Relaxed structures: P63/mmc La(0001) on P-3m1 CaMg2Bi2(0001)

7 cells of La(0001) on 4 of CaMg2Bi2(0001), with [1-540] along [11-20]; the film is strained by −4.6% and −4.6% in the plane and +7.5% along its normal. The learned potential PET-MAD placed the film on the substrate, for up to three pairs of terminations. DFT then relaxed up to 6 Å on each side of the interface, with the rest of the substrate held and the rest of the film rigid, and the same atoms of each slab alone.

The interface (Bi24Ca12La28Mg24), relaxed in r2SCAN+rVV10:
88
Lattice="9.4682 0 0 -4.7341 8.1997 0 0 0 46.08" pbc="T T F"
Mg 2.366 1.37 6.888
Mg 7.1 1.37 6.888
Mg -0.001 5.47 6.888
Mg 4.733 5.47 6.888
Bi 0.001 2.736 7.507
Bi 4.735 2.736 7.507
Bi -2.366 6.836 7.507
Bi 2.368 6.836 7.507
Ca 0.005 0.002 9.476
Ca 4.739 0.002 9.476
Ca -2.362 4.101 9.476
Ca 2.372 4.101 9.476
Bi 2.367 1.367 11.336
Bi 7.101 1.367 11.336
Bi 0 5.466 11.336
Bi 4.734 5.466 11.336
Mg 0 2.733 12.329
Mg 4.734 2.733 12.329
Mg -2.367 6.833 12.329
Mg 2.367 6.833 12.329
Mg 2.367 1.367 14.298
Mg 7.101 1.367 14.298
Mg 0 5.466 14.298
Mg 4.734 5.466 14.298
Bi 0 2.733 15.291
Bi 4.734 2.733 15.291
Bi -2.367 6.833 15.291
Bi 2.367 6.833 15.291
Ca 0 0 17.139
Ca 4.734 0 17.139
Ca -2.367 4.1 17.139
Ca 2.367 4.1 17.139
Bi 2.367 1.367 18.986
Bi 7.101 1.367 18.986
Bi 0 5.466 18.986
Bi 4.734 5.466 18.986
Mg 0 2.733 19.979
Mg 4.734 2.733 19.979
Mg -2.367 6.833 19.979
Mg 2.367 6.833 19.979
Mg 2.367 1.367 21.949
Mg 7.101 1.367 21.949
Mg 0 5.466 21.949
Mg 4.734 5.466 21.949
Bi 4.736 2.732 22.939
Bi 0.001 2.732 22.959
Bi -2.368 6.834 22.957
Bi 2.369 6.833 22.954
Ca -2.365 4.1 24.783
Ca 2.37 4.106 24.793
Ca 0.004 8.196 24.787
Ca 4.723 8.198 24.803
Bi 2.487 1.431 26.653
Bi 6.94 1.454 26.715
Bi 4.75 5.311 26.668
Bi 0.011 5.471 26.821
Mg 0.006 2.524 27.485
Mg -2.556 6.944 27.485
Mg 2.572 6.927 27.498
Mg 4.644 2.76 28.173
La -1.948 4.331 29.515
La 0.028 7.661 29.587
La 1.724 4.446 29.74
La 7.697 1.001 30.093
La 1.813 1.064 30.086
La 4.782 6.167 30.147
La 4.626 2.763 31.376
La -0.504 5.718 32.846
La -0.915 2.254 33.156
La 2.805 6.77 33.214
La -2.98 7.871 33.233
La 2.152 3.349 33.531
La 5.143 0.741 33.555
La 5.909 4.561 33.592
La 7.105 0.557 36.383
La 1.018 1.728 36.383
La 4.4 2.9 36.383
La -1.687 4.071 36.383
La 1.695 5.242 36.383
La 5.076 6.414 36.383
La -1.011 7.585 36.383
La 9.135 0.166 39.387
La 3.048 1.338 39.387
La 6.43 2.509 39.387
La 0.343 3.68 39.387
La 3.725 4.852 39.387
La -2.362 6.023 39.387
La 1.019 7.195 39.387

The strained slab of P63/mmc La(0001) alone (La28), relaxed in r2SCAN+rVV10:
28
Lattice="9.4682 0 0 -4.7341 8.1997 0 0 0 23.04" pbc="T T F"
La 7.267 0.782 7.059
La -1.648 4.316 7.096
La 1.781 5.525 7.337
La 5.165 6.522 7.326
La 4.64 3.128 7.382
La 0.968 1.962 7.53
La -0.945 7.893 7.588
La 3.002 7.21 10.147
La 2.367 3.604 10.226
La -0.37 5.816 10.226
La 1.479 0.059 10.294
La 5.139 1.205 10.297
La 5.747 4.843 10.309
La -1.244 2.452 10.361
La 7.186 0.811 13.352
La 1.099 1.982 13.352
La 4.481 3.154 13.352
La -1.606 4.325 13.352
La 1.775 5.497 13.352
La 5.157 6.668 13.352
La -0.93 7.839 13.352
La 9.216 0.42 16.355
La 3.129 1.592 16.355
La 6.511 2.763 16.355
La 0.424 3.935 16.355
La 3.805 5.106 16.355
La -2.281 6.277 16.355
La 1.1 7.449 16.355
